Relaxed structures: amorphous Nb83Pb17 oxide

A learned potential made each cell by melting and quenching, and DFT then relaxed it at 0 K.

A cell of the glass, with its volume free (Nb26O70Pb5), relaxed in r2SCAN+rVV10:
101
Lattice="11.6656 0 0 0 11.6656 0 0 0 11.6656" pbc="T T T"
Nb 0.682 9.125 0.136
Pb 11.508 5.498 0.188
O 8.671 9.227 0.401
O 4.422 11.335 0.624
O 0.87 7.478 0.73
O 1.528 1.138 0.815
O 2.094 10.13 0.774
O 5.805 6.961 0.965
O 2.23 4.97 1.137
Nb 2.205 2.971 1.306
O 11.107 9.641 1.63
Nb 2.905 0.092 1.751
O 0.111 3.168 1.767
O 7.687 5.193 2.046
Nb 9.406 8.855 2.008
O 3.578 1.787 2.093
O 9.943 6.941 2.098
Pb 4.813 9.021 2.254
O 4.59 4.775 2.459
Nb 5.984 5.916 2.536
O 3.092 7.344 2.573
Pb 10.897 0.373 2.998
Nb 2.671 5.662 2.965
O 8.743 10.41 3.018
O 2.095 3.488 3.201
O 7.961 7.934 3.241
O 1.49 0.152 3.309
O 9.943 4.386 3.293
O 0.793 5.673 3.414
Nb 8.9 5.94 3.374
O 3.733 10.912 3.368
Nb 0.127 3.859 3.505
O 5.376 7.245 3.811
O 6.216 9.996 4.167
O 10.151 8.743 4.334
O 7.047 5.616 4.394
O 11.577 2.185 4.475
Nb 7.85 9.553 4.522
O 3.333 5.275 4.82
O 1.588 9.503 4.824
Nb 2.498 11.092 4.85
O 9.511 6.106 5.232
O 10.916 11.075 5.239
Nb 11.488 9.071 5.491
Nb 6.058 6.872 5.627
O 0.271 7.267 5.71
O 11.553 4.332 5.824
O 7.487 8.101 5.96
O 1.536 0.593 6.094
O 2.289 3.113 6.087
O 4.717 8.153 6.087
O 8.307 10.724 6.087
O 3.909 10.772 6.164
Nb 0.668 2.275 6.283
Nb 3.464 4.558 6.554
Nb 10.802 5.959 6.563
O 10.17 1.536 6.702
O 5.039 3.324 6.779
O 5.115 5.686 6.804
Nb 9.863 11.32 6.887
O 2.47 5.991 7.319
O 10.948 9.662 7.293
O 8.023 3.149 7.428
O 7.319 6.036 7.351
Nb 4.23 9.416 7.443
O 2.433 8.878 7.525
Nb 6.47 4.227 7.64
O 9.583 7.368 7.597
O 6.215 8.995 8.023
O 0.209 2.591 8.088
O 10.198 4.818 8.082
O 0.222 6.948 8.125
Nb 9.823 3.021 8.153
Nb 7.664 7.844 8.165
O 3.204 3.936 8.646
Nb 2.119 7.297 8.678
O 9.519 11.508 8.781
O 4.292 10.586 9.013
O 3.994 7.615 9.156
Nb 10.7 8.16 9.168
O 8.806 8.996 9.19
O 6.161 4.073 9.378
O 6.907 7.034 9.783
O 9.76 2.665 9.895
O 1.058 8.547 9.866
O 1.774 5.977 10.099
O 5.342 1.218 10.258
Nb 2.868 4.418 10.346
O 10.316 6.995 10.425
Pb 0.093 1.463 10.455
O 10.813 9.75 10.556
Nb 9.036 10.714 10.57
O 7.126 10.886 10.56
Nb 5.25 11.096 10.556
Nb 5.296 7.262 10.687
O 4.35 5.603 10.845
O 1.281 3.399 11.01
O 5.045 9.025 11.167
Pb 5.95 2.998 11.428
O 9.692 0.33 11.605
O 3.693 3.121 11.607

A cell of the glass, with its volume free (Nb26O70Pb5), relaxed in r2SCAN+rVV10:
101
Lattice="11.8341 0 0 0 11.8341 0 0 0 11.8341" pbc="T T T"
O 3.509 11.022 0.44
O 0.081 4.801 0.555
O 5.474 5.117 0.601
O 11.665 9.843 0.617
Nb 5.183 0.223 0.719
O 3.71 6.999 0.74
O 8.616 9.612 0.714
Pb 11.249 2.509 0.841
O 7.595 6.813 0.767
O 10.375 7.139 0.87
Nb 2.892 2.703 1.209
Pb 1.975 8.925 1.172
O 7.042 3.426 1.253
O 6.052 8.951 1.25
Nb 10.259 8.994 1.336
O 9.171 5.014 1.418
O 4.253 1.462 1.798
O 2.999 4.472 1.757
Nb 7.228 5.173 1.891
O 6.308 11.284 1.918
Nb 11.367 5.79 2.301
Nb 4.136 5.974 2.325
O 0.888 6.897 2.343
O 1.757 2.128 2.7
O 5.908 6.414 2.713
O 8.002 8.192 3.026
Nb 6.629 9.642 3.039
O 0.02 4.192 3.172
O 10.501 9.135 3.155
O 7.396 4.488 3.741
O 4.865 9.733 3.712
O 4.564 4.467 3.835
O 10.347 6.522 3.801
O 3.324 6.689 3.834
O 7.76 10.836 3.972
Nb 1.135 2.921 4.304
Nb 9.294 7.986 4.348
O 11.517 2.089 4.89
O 5.785 2.203 4.98
Nb 6.069 4.07 5.019
O 6.621 8.839 5.125
O 1.774 4.604 5.161
Nb 3.404 5.446 5.422
O 2.435 2.035 5.479
O 8.273 6.808 5.517
O 4.285 11.751 5.455
O 9.472 9.38 5.631
Nb 4.933 9.965 5.638
O 5.612 5.995 5.657
Pb 9.588 2.834 5.817
O 8.881 0.709 5.867
Nb 8.234 10.887 5.901
Nb 4.212 1.719 6.025
O 3.253 9.295 6.037
O 4.211 3.868 6.239
Nb 6.739 7.292 6.526
O 6.462 10.967 6.615
O 6.902 3.852 6.811
O 3.122 6.637 6.801
O 5.302 8.5 7.148
O 10.702 2.457 7.717
O 4.55 1.49 7.799
O 8.117 8.164 7.752
Nb 3.349 8.37 7.802
O 8.837 10.753 7.93
O 6.616 6.185 8.131
O 1.51 8.823 8.084
O 8.973 4.369 8.438
Nb 7.132 4.46 8.598
O 3.849 10.005 8.723
Pb 6.51 0.448 8.906
Nb 8.825 9.262 8.994
O 0.526 6.617 9.102
Nb 10.602 3.471 9.215
Pb 2.876 2.847 9.41
O 3.568 7.273 9.404
O 6.645 2.804 9.544
O 0.616 3.93 9.507
O 10.722 9.104 9.511
Nb 0.613 8.408 9.693
O 2.424 0.609 9.757
O 5.277 4.818 9.918
O 7.418 9.794 10.152
O 10.483 5.326 10.345
Nb 3.258 10.959 10.283
O 8.704 7.591 10.512
O 10.228 2.406 10.622
O 1.91 9.58 10.631
O 5.125 11.523 10.559
Nb 0.812 5.533 10.729
O 5.764 7.576 10.733
O 7.744 4.78 10.799
O 2.647 5.184 10.794
Nb 4.386 6.26 10.804
Nb 6.08 3.375 11.377
Nb 9.1 5.958 11.431
O 0.929 7.362 11.385
O 4.196 2.886 11.457
Nb 7.138 8.495 11.65
O 6.367 1.498 11.746
O 1.559 2.394 11.826

A cell of the glass, with its volume free (Nb26O71Pb6), relaxed in r2SCAN+rVV10:
103
Lattice="11.8786 0 0 0 11.8786 0 0 0 11.8786" pbc="T T T"
Nb 5.763 3.3 0.051
O 3.668 8.41 0.31
O 1.379 5.163 0.419
Nb 7.6 6.433 0.511
O 8.569 8.105 0.474
Nb 0.178 6.983 0.604
O 9.418 10.59 0.737
O 4.286 3.987 0.77
Nb 3.741 0.34 0.859
O 11.065 8.487 1.028
O 5.205 1.377 1.087
O 7.316 2.758 1.106
Nb 11.497 10.673 1.066
O 1.323 10.023 1.225
O 2.203 1.253 1.375
Nb 9.183 2.934 1.378
O 8.81 5.184 1.397
O 11.465 3.144 1.488
O 5.837 9.503 1.469
O 1.658 7.432 1.925
O 9.262 1.239 1.966
O 6.684 6.906 2.017
Nb 2.823 8.852 1.953
Nb 9.212 8.964 2.138
Pb 3.015 5.242 2.182
O 11.35 5.963 2.246
O 3.614 10.926 2.263
O 11.864 0.239 2.353
Pb 7.174 0.257 2.449
Nb 0.722 1.946 2.382
O 4.216 7.807 2.902
O 10.65 10.011 2.859
O 2.143 3.274 2.974
O 7.748 9.673 3.046
O 9.338 7.388 3.12
O 9.494 3.58 3.174
Nb 5.918 8.569 3.212
Nb 9.899 5.487 3.281
O 2.313 9.477 3.87
O 3.369 0.974 4.147
O 5.073 9.979 4.129
O 0.4 2.109 4.259
Nb 3.394 10.943 4.435
O 6.424 1.336 4.49
O 11.057 5.034 4.754
O 6.702 7.818 4.786
Nb 2.184 3.05 4.928
O 8.598 5.664 4.851
Pb 11.671 9.487 5.043
O 4.056 3.199 5.141
Pb 10.246 2.439 5.342
O 1.665 4.671 5.412
Nb 4.921 1.464 5.47
O 9.568 8.523 5.629
Nb 8.272 7.282 5.691
O 0.466 7.384 5.722
O 1.852 11.216 5.778
O 4.478 11.573 5.97
Nb 11.849 5.788 6.34
O 11.177 0.558 6.41
O 1.722 2.095 6.641
O 11.442 3.554 6.96
Nb 0.915 0.218 7.133
O 10.271 6.158 7.318
O 5.076 2.03 7.353
O 7.838 7.173 7.534
O 1.283 5.365 7.84
Nb 1.015 3.556 8.16
O 0.275 10.569 8.178
O 2.444 0.317 8.621
Nb 9.324 7.262 8.777
O 0.182 1.513 8.924
O 2.739 2.967 8.89
O 11.261 7.934 8.906
Nb 4.204 1.697 8.969
O 2.372 9.076 8.971
O 4.83 11.757 8.986
Pb 9.771 2.26 9.281
O 8.975 9.085 9.312
O 11.737 4.023 9.633
Nb 0.472 9.251 9.568
Nb 3.459 10.639 9.718
O 4.709 9.121 9.762
O 9.222 0.151 9.964
O 5.394 2.53 10.203
O 8.727 6.362 10.172
Pb 3.258 7.214 10.164
Nb 1.208 0.913 10.469
O 1.71 10.803 10.606
Nb 9.038 10.398 10.679
O 3.207 0.969 10.848
O 11.093 9.956 10.868
O 1.108 7.825 11.005
O 7.146 10.321 11.018
O 1.207 2.626 11.258
O 6.174 7.434 11.277
O 9.97 3.084 11.44
Nb 11.843 4.082 11.548
O 6.667 4.857 11.535
O 10.966 5.817 11.472
Nb 5.701 9.19 11.491
O 4.306 10.782 11.522
O 11.77 0.368 11.677

A cell of the glass, with its volume free (Nb26O70Pb5), relaxed in r2SCAN+rVV10:
101
Lattice="11.5248 0 0 0 11.5248 0 0 0 11.5248" pbc="T T T"
O 0.302 1.314 0.171
O 9.057 3.708 0.229
Nb 9.964 5.24 0.249
Nb 1.672 5.03 0.251
O 6.08 0.615 0.449
O 3.418 0.067 0.533
O 3.622 5.366 0.541
Nb 7.766 0.01 0.641
O 11.52 10.188 0.681
O 2.213 3.257 0.753
Nb 4.427 3.734 0.915
O 8.621 8.235 1.032
Nb 0.604 8.422 0.994
O 6.166 4.124 1.073
O 0.037 4.063 1.445
O 1.236 6.344 1.513
Nb 0.679 2.108 1.746
O 8.062 1.426 2.146
O 9.907 5.829 2.086
O 2.194 9.433 2.176
O 8.394 10.522 2.195
Nb 3.188 10.981 2.216
O 1.861 0.902 2.558
O 10.624 1.296 2.594
Pb 7.834 3.795 2.55
O 11.073 8.271 2.649
Nb 9.236 8.75 2.719
O 4.907 10.086 2.697
O 4.063 3.35 2.757
Nb 11.272 5.016 3.281
Nb 9.132 0.578 3.476
O 4.227 0.697 3.487
O 0.624 3.221 3.668
O 6.347 2.673 3.935
Pb 2.597 7.419 3.902
O 8.31 7.875 3.952
O 9.94 10.325 4.092
O 0.79 6.105 4.279
Nb 4.482 2.377 4.357
O 9.924 4.517 4.433
Nb 5.487 10.729 4.404
O 7.286 11.479 4.499
O 1.335 9.181 4.669
O 0.323 0.5 4.943
O 8.946 1.787 4.909
O 2.778 2.729 5.133
Nb 0.972 2.181 5.338
O 5.758 9.095 5.306
O 3.672 10.358 5.295
Nb 11.486 10.03 5.353
O 5.323 0.825 5.627
Nb 7.07 1.805 5.722
O 5.273 3.149 6.088
O 7.686 3.872 6.066
O 6.26 6.297 6.22
O 11.248 3.222 6.275
O 3.155 7.542 6.283
Pb 7.729 8.03 6.259
O 10.683 8.501 6.258
Nb 9.493 4.233 6.392
Nb 4.049 9.121 6.638
O 9.722 6.003 6.737
Nb 5.755 4.757 7.031
O 1.604 1.57 7.13
O 0.522 10.594 7.06
O 7.46 1.639 7.435
O 3.888 5.125 7.473
O 0.825 5.627 7.517
Nb 11.168 7.26 7.633
O 5.542 9.234 7.818
O 2.927 10.076 7.91
O 8.033 10.457 7.942
O 9.579 3.618 8.224
Nb 2.565 6.204 8.243
Nb 1.577 0.075 8.268
O 1.246 7.9 8.452
O 6.567 4.479 8.611
Pb 0.28 3.359 8.752
O 3.704 7.621 8.935
O 10.023 7.502 8.963
Nb 6.767 10.025 9.033
O 11.462 0.792 9.114
O 3.116 0.869 9.275
O 5.983 0.297 9.379
O 7.458 8.158 9.399
Pb 7.785 2.789 9.506
Nb 2.822 9.072 9.805
O 2.325 5.346 9.859
O 1.316 10.414 9.912
O 9.992 9.779 10.104
O 4.31 10.02 10.312
Nb 4.503 0.657 10.491
O 0.006 4.994 10.643
Nb 8.872 8.187 10.599
Nb 10.963 11.25 10.66
O 8.704 6.261 10.84
O 4.536 2.509 10.954
O 7.566 10.028 10.996
O 9.271 0.611 11.16
O 2.149 8.208 11.313
O 10.89 7.626 11.461

A cell of the glass, with its volume free (Nb26O70Pb5), relaxed in r2SCAN+rVV10:
101
Lattice="11.773 0 0 0 11.773 0 0 0 11.773" pbc="T T T"
O 1.967 2.095 0.41
Nb 4.855 0.054 0.497
O 5.49 10.164 0.54
O 6.576 0.898 0.665
O 0.711 6.952 0.658
O 4.63 2.346 0.896
Nb 11.281 5.334 0.858
Pb 8.663 0.169 1.006
Nb 0.157 2.31 1.086
Nb 3.013 3.559 1.074
Nb 6.547 2.894 1.188
O 10.497 3.654 1.417
O 1.108 4.076 1.495
Nb 2.757 7.254 1.608
O 3.162 5.463 1.725
O 8.28 2.343 1.79
O 4.434 7.921 1.929
O 6.487 4.685 2.068
O 4.223 0.132 2.377
O 11.559 1.334 2.54
O 3.136 2.828 2.94
O 11.336 5.941 2.928
O 1.674 8.011 3.001
O 7.535 11.562 3.038
O 5.898 2.586 3.257
Pb 9.63 3.074 3.516
Nb 4.241 1.482 3.664
Nb 6.136 4.47 3.907
O 8.004 8.387 3.885
Pb 5.606 8.465 3.943
Nb 0.49 6.942 4.123
O 5.234 6.126 4.205
O 2.357 6.007 4.426
O 11.096 8.442 4.474
O 7.785 4.57 4.708
O 9.458 10.703 4.795
Pb 0.215 11.26 4.786
Nb 7.678 11.7 4.788
O 5.769 0.681 4.908
O 3.354 0.638 5.053
O 4.611 3.872 5.111
Nb 9.284 8.771 5.08
O 8.535 1.524 5.292
O 11.205 1.422 5.522
Nb 3.71 5.494 5.534
O 6.624 10.171 5.606
O 0.151 6.195 5.837
O 9.207 6.879 5.836
O 3.642 9.852 5.789
Nb 4.81 11.374 6.24
O 9.658 3.896 6.397
O 4.338 7.002 6.539
Nb 8.483 5.431 6.621
Nb 9.99 2.083 6.711
O 2.377 4.88 6.857
O 6.652 5.62 6.859
O 8.799 9.284 6.878
O 0.22 10.619 7.033
O 1.782 7.869 7.11
O 6.684 0.108 7.304
Nb 1.089 6.007 7.526
Nb 3.349 8.867 7.481
O 4.083 0.586 7.629
Nb 7.151 9.737 7.74
O 5.17 9.882 7.668
O 8.812 1.322 8.05
O 11.15 2.149 8.211
O 4.572 4.746 8.271
Nb 5.542 6.506 8.285
O 6.853 7.931 8.26
O 11.504 5.087 8.361
O 8.887 5.685 8.461
O 2.649 10.217 8.527
Nb 0.578 10.836 8.783
O 4.236 7.802 8.903
O 6.284 2.6 8.957
O 1.513 0.683 9.13
Nb 6.955 0.853 9.081
O 1.816 6.538 9.313
O 7.586 10.567 9.289
Nb 3.386 0.68 9.441
O 10.732 11.498 9.46
Nb 10.082 1.564 9.72
O 3.738 2.421 9.666
Nb 5.105 3.938 9.891
Nb 10.175 5.281 9.854
O 9.69 3.486 9.972
O 5.976 5.818 9.971
O 11.05 7.154 9.958
O 5.419 0.309 10.074
O 0.752 9.385 10.074
O 8.344 1.095 10.454
Nb 0.964 7.595 10.561
O 0.078 4.733 10.966
O 3.272 11.654 11.203
O 6.564 3.632 11.284
O 3.81 4.361 11.252
Pb 5.176 8.113 11.332
O 10.955 1.503 11.448
O 2.85 7.917 11.574
O 9.701 5.82 11.712

A cell of the glass, with its volume free (Nb26O71Pb6), relaxed in r2SCAN+rVV10:
103
Lattice="11.5831 0 0 0 11.5831 0 0 0 11.5831" pbc="T T T"
Pb 8.071 3.554 0.127
O 2.499 10.796 0.221
O 10.015 2.084 0.459
O 6.485 7.289 0.814
O 1.208 1.539 0.852
O 4.941 0.457 0.97
Nb 3.128 0.897 0.954
O 2.403 7.505 1.209
O 7.167 1.906 1.354
Nb 7.342 9.036 1.428
O 9.399 8.59 1.499
O 3.543 2.763 1.674
O 2.003 5.114 1.748
O 8.137 10.898 1.674
O 7.315 4.845 1.905
Pb 10.401 11.375 2.023
Nb 6.532 0.375 2.104
O 5.891 9.921 2.056
O 4.572 5.503 2.24
Nb 6.323 6.155 2.507
O 0 6.911 2.783
O 2.93 0.471 2.885
Nb 3.364 4.107 2.864
Nb 1.812 6.877 2.898
O 7.588 7.814 3.066
Nb 9.813 7.715 3.172
O 11.189 9.418 3.321
O 9.428 5.871 3.597
O 6.26 0.628 3.872
O 9.431 0.89 3.861
O 0.442 0.356 4.036
O 2.03 8.444 4.016
O 2.245 2.882 4.095
O 4.871 3.603 4.089
O 2.509 5.61 4.143
O 4.696 7.788 4.062
O 8.156 3.668 4.4
O 6.524 5.76 4.399
Nb 2.378 1.025 4.562
O 10.837 3.227 4.906
O 9.494 8.297 4.89
Nb 0.505 9.863 4.891
Nb 10.618 1.319 5.11
Nb 6.414 3.765 5.117
Nb 3.724 8.895 5.071
Nb 9.588 4.739 5.154
O 2.272 10.566 5.222
O 5.015 10.208 5.262
Pb 7.035 7.71 5.512
O 3.942 1.07 5.562
O 11.257 5.811 5.634
Nb 5.742 0.338 5.913
O 10.77 10.849 5.944
O 6.517 2.095 6.001
Pb 1.592 4.472 5.98
O 0.335 8.439 6.118
O 7.599 10.799 6.067
O 0.984 1.473 6.189
O 8.882 6.298 6.258
Nb 10.433 7.325 6.729
O 9.587 1.23 6.811
O 6.179 4.637 6.758
O 3.66 8.2 6.814
O 8.999 3.9 6.904
Nb 9.071 10.774 7.107
O 9.588 8.898 7.527
O 5.644 0.093 7.707
O 11.547 3.539 7.719
O 2.649 2.529 8.041
Nb 0.943 1.767 8.062
Nb 9.392 2.78 8.329
O 4.332 6.137 8.288
O 11.108 6.446 8.284
O 7.055 6.697 8.424
Nb 5.846 5.207 8.546
O 1.34 0.093 8.797
Nb 3.888 8.108 8.781
O 8.517 11.084 8.808
O 1.967 4.914 8.937
O 10.76 1.493 9.104
O 7.816 2.336 9.121
O 4.986 3.49 9.148
O 3.044 9.739 9.128
Nb 0.131 4.896 9.238
O 5.527 8.458 9.429
Pb 6.557 0.395 9.705
Nb 3.241 3.315 9.748
O 9.998 4.019 9.702
O 1.013 2.92 10.064
O 2.954 7.246 10.202
O 0.631 8.81 10.237
Nb 1.553 10.34 10.228
Nb 7.071 7.271 10.333
O 8.843 7.035 10.429
O 6.325 5.471 10.461
Pb 9.86 9.149 10.495
O 3.376 1.748 10.734
O 0.43 5.701 11.02
O 11.485 11.301 10.982
Nb 11.475 1.637 11.094
O 3.361 4.637 11.146
O 7.406 9.191 11.084
Nb 2.203 6.077 11.487
